Relaxed structures: Ima2 Sr2In2O5(100) on F-43m GaAs(110)

2 cells of Sr2In2O5(100) on 3 of GaAs(110), with [001] along [001]; the film is strained by −1.1% and −2.9% in the plane and +2.1% along its normal. The learned potential PET-MAD placed the film on the substrate, for up to three pairs of terminations. DFT then relaxed up to 6 Å on each side of the interface, with the rest of the substrate held and the rest of the film rigid, and the same atoms of each slab alone.

The interface (36 As, 36 Ga, 24 In, 60 O and 24 Sr atoms), relaxed in r2SCAN+rVV10:
180
Lattice="0 5.6497 0 -11.9848 0 0 0 0 61.44" pbc="T T F"
As -7.998 1.229 6.642
As -4.003 1.229 6.642
As -0.008 1.229 6.642
Ga -9.995 2.421 7.311
Ga -6 2.421 7.311
Ga -2.005 2.421 7.311
Ga -7.991 0.015 8.796
Ga -3.996 0.015 8.796
Ga -0.001 0.015 8.796
As -9.99 4.246 8.896
As -5.995 4.246 8.896
As -2 4.246 8.896
As -7.991 1.387 10.861
As -3.996 1.387 10.861
As -0.001 1.387 10.861
Ga -9.987 2.811 10.893
Ga -5.992 2.811 10.893
Ga -1.998 2.811 10.893
Ga -7.99 0 12.875
Ga -3.995 0 12.875
Ga 0 0 12.875
As -9.987 4.237 12.875
As -5.992 4.237 12.875
As -1.997 4.237 12.875
As -7.99 1.412 14.872
As -3.995 1.412 14.872
As 0 1.412 14.872
Ga -9.987 2.825 14.872
Ga -5.992 2.825 14.872
Ga -1.997 2.825 14.872
Ga -7.99 0 16.87
Ga -3.995 0 16.87
Ga 0 0 16.87
As -9.987 4.237 16.87
As -5.992 4.237 16.87
As -1.997 4.237 16.87
As -7.99 1.412 18.867
As -3.995 1.412 18.867
As 0 1.412 18.867
Ga -9.987 2.825 18.867
Ga -5.992 2.825 18.867
Ga -1.997 2.825 18.867
Ga -7.99 0 20.865
Ga -3.995 0 20.865
Ga 0 0 20.865
As -9.987 4.237 20.865
As -5.992 4.237 20.865
As -1.997 4.237 20.865
As -7.99 1.412 22.862
As -3.995 1.412 22.862
As 0 1.412 22.862
Ga -9.987 2.825 22.862
Ga -5.992 2.825 22.862
Ga -1.997 2.825 22.862
As -10.008 4.256 24.836
Ga -4.001 5.61 24.84
Ga -8.006 0.014 24.868
Ga -11.975 0.081 24.921
As -6.01 4.233 24.867
As -1.974 4.245 24.855
As -4 1.449 26.849
Ga -1.834 2.728 26.769
Ga -10.141 2.803 26.794
As -8.031 1.439 26.859
Ga -6.041 2.867 26.903
As -11.961 1.22 27.075
Ga -4.189 5.268 28.41
As -10.117 4.391 28.783
Ga -7.837 5.573 28.799
As -2.075 4.151 28.866
As -6.027 3.977 29.122
In -2.671 1.998 30.146
In -9.382 2.391 30.173
Ga -0.177 5.117 30.225
O -7.919 0.976 30.302
O -0.778 1.197 30.358
O -3.801 1.679 31.769
O -11.746 4.568 31.888
O -9.739 2.074 32.1
O -6.158 4.561 32.066
Sr -6.317 2.014 32.211
Sr -3.751 4.823 32.441
Sr -9.139 5.106 32.375
Sr -0.153 2.067 32.587
O -2.016 3.53 33.774
O -1.715 0.695 34.008
O -7.677 0.837 33.965
O -8.121 3.673 34.101
In -3.347 1.977 34.202
In -6.386 4.816 34.179
In -0.354 4.799 34.173
O -10.717 0.459 34.299
In -9.37 2.065 34.292
O -4.737 0.462 34.38
O -4.904 3.316 34.433
O -11.041 3.267 34.619
Sr -6.492 2.043 35.918
Sr -3.24 4.832 35.937
Sr -0.544 1.988 36.017
Sr -9.253 4.885 35.968
O -8.93 1.82 36.445
O -2.937 1.82 36.445
O -6.827 4.635 36.447
O -0.835 4.635 36.447
O -11.701 1.503 38.263
O -5.709 1.503 38.263
In -9.727 2.23 38.263
In -3.734 2.23 38.263
O -10.05 4.322 38.263
O -4.057 4.322 38.263
In -6.032 5.061 38.263
In -0.039 5.061 38.263
O -8.927 1.814 40.078
O -2.934 1.814 40.078
O -6.829 4.633 40.078
O -0.836 4.633 40.078
Sr -6.513 2.068 40.574
Sr -0.521 2.068 40.574
Sr -9.242 4.876 40.571
Sr -3.249 4.876 40.571
O -10.892 0.611 42.044
O -4.9 0.611 42.044
O -10.836 3.44 42.047
O -4.843 3.44 42.047
In -9.369 2.003 42.311
In -3.377 2.003 42.311
In -6.373 4.829 42.31
In -0.381 4.829 42.31
O -7.844 0.612 42.576
O -1.851 0.612 42.576
O -7.892 3.431 42.576
O -1.899 3.431 42.576
Sr -9.507 4.887 44.049
Sr -3.515 4.887 44.049
Sr -6.245 2.05 44.052
Sr -0.252 2.05 44.052
O -9.823 1.81 44.544
O -3.831 1.81 44.544
O -11.926 4.645 44.542
O -5.934 4.645 44.542
O -7.054 1.497 46.36
O -1.061 1.497 46.36
In -9.028 2.236 46.36
In -3.035 2.236 46.36
O -8.705 4.328 46.36
O -2.713 4.328 46.36
In -6.731 5.055 46.36
In -0.738 5.055 46.36
O -9.825 1.808 48.174
O -3.832 1.808 48.174
O -11.923 4.639 48.175
O -5.931 4.639 48.175
Sr -6.245 2.051 48.667
Sr -0.253 2.051 48.667
Sr -9.51 4.893 48.671
Sr -3.517 4.893 48.671
O -7.904 3.447 50.035
O -1.912 3.447 50.035
O -7.845 0.598 50.126
O -1.853 0.598 50.126
In -9.336 2.004 50.328
In -3.344 2.004 50.328
In -6.346 4.823 50.489
In -0.354 4.823 50.489
O -10.789 3.421 50.645
O -4.796 3.421 50.645
O -10.817 0.601 50.681
O -4.824 0.601 50.681
Sr -9.129 4.833 52.049
Sr -3.137 4.833 52.049
Sr -6.416 2.098 52.362
Sr -0.423 2.098 52.362
O -6.807 4.622 52.523
O -0.815 4.622 52.523
O -8.862 1.93 52.698
O -2.87 1.93 52.698
In -9.745 1.994 54.468
In -3.753 1.994 54.468
O -11.631 1.954 54.757
O -5.638 1.954 54.757

The strained slab of Ima2 Sr2In2O5(100) alone (24 In, 60 O and 24 Sr atoms), relaxed in r2SCAN+rVV10:
108
Lattice="0 5.6497 0 -11.9848 0 0 0 0 38.4" pbc="T T F"
O -0.241 2.635 6.824
O -8.53 3.905 7.217
In -10.318 3.144 7.324
In -1.187 4.235 7.577
O -2.245 0.189 7.769
O -11.479 4.637 8.748
Sr -7.128 2.576 8.755
O -9.805 1.882 8.897
O -6.156 4.715 8.977
Sr -0.39 1.439 9.094
Sr -9.067 5.256 9.191
Sr -3.827 5.049 9.376
O -1.919 3.339 9.975
O -7.775 0.909 10.847
O -1.904 0.528 10.92
O -8.086 3.668 10.884
In -0.377 4.654 10.973
In -9.501 2.102 11.091
In -6.39 4.981 11.053
O -10.92 0.518 11.247
O -4.828 0.781 11.225
In -3.304 2.157 11.166
O -4.682 3.66 11.438
O -11.02 3.331 11.689
Sr -6.546 2.189 12.684
Sr -0.483 1.837 12.831
Sr -9.284 4.939 12.79
Sr -3.281 5.069 12.893
O -8.952 1.9 13.289
O -2.96 1.9 13.289
O -6.85 4.715 13.291
O -0.857 4.715 13.291
O -11.724 1.582 15.108
O -5.731 1.582 15.108
In -9.749 2.309 15.107
In -3.757 2.309 15.107
O -10.072 4.402 15.107
O -4.08 4.402 15.107
In -6.054 5.14 15.108
In -0.062 5.14 15.108
O -8.949 1.894 16.923
O -2.957 1.894 16.923
O -6.851 4.712 16.922
O -0.858 4.712 16.922
Sr -6.536 2.147 17.419
Sr -0.543 2.147 17.419
Sr -9.264 4.956 17.415
Sr -3.272 4.956 17.415
O -10.915 0.691 18.888
O -4.922 0.691 18.888
O -10.858 3.52 18.892
O -4.866 3.52 18.892
In -9.392 2.082 19.155
In -3.399 2.082 19.155
In -6.395 4.908 19.154
In -0.403 4.908 19.154
O -7.866 0.692 19.421
O -1.874 0.692 19.421
O -7.914 3.511 19.42
O -1.922 3.511 19.42
Sr -6.267 2.13 20.896
Sr -0.275 2.13 20.896
Sr -9.53 4.966 20.893
Sr -3.537 4.966 20.893
O -9.846 1.89 21.388
O -3.853 1.89 21.388
O -11.948 4.724 21.386
O -5.956 4.724 21.386
O -7.076 1.577 23.204
O -1.084 1.577 23.204
In -9.05 2.316 23.204
In -3.058 2.316 23.204
O -8.727 4.407 23.204
O -2.735 4.407 23.204
In -6.753 5.134 23.204
In -0.761 5.134 23.204
O -9.847 1.887 25.019
O -3.855 1.887 25.019
O -11.945 4.719 25.02
O -5.953 4.719 25.02
Sr -6.268 2.131 25.512
Sr -0.275 2.131 25.512
Sr -9.532 4.972 25.515
Sr -3.54 4.972 25.515
O -7.927 3.527 26.88
O -1.934 3.527 26.88
O -7.868 0.677 26.97
O -1.875 0.677 26.97
In -9.358 2.083 27.173
In -3.366 2.083 27.173
In -6.369 4.903 27.333
In -0.377 4.903 27.333
O -10.839 0.681 27.525
O -4.847 0.681 27.525
O -10.811 3.5 27.489
O -4.819 3.5 27.489
Sr -9.152 4.913 28.893
Sr -3.159 4.913 28.893
Sr -6.438 2.178 29.206
Sr -0.446 2.178 29.206
O -6.83 4.702 29.368
O -0.837 4.702 29.368
O -8.885 2.01 29.542
O -2.892 2.01 29.542
In -9.768 2.074 31.313
In -3.775 2.074 31.313
O -11.653 2.034 31.601
O -5.661 2.034 31.601
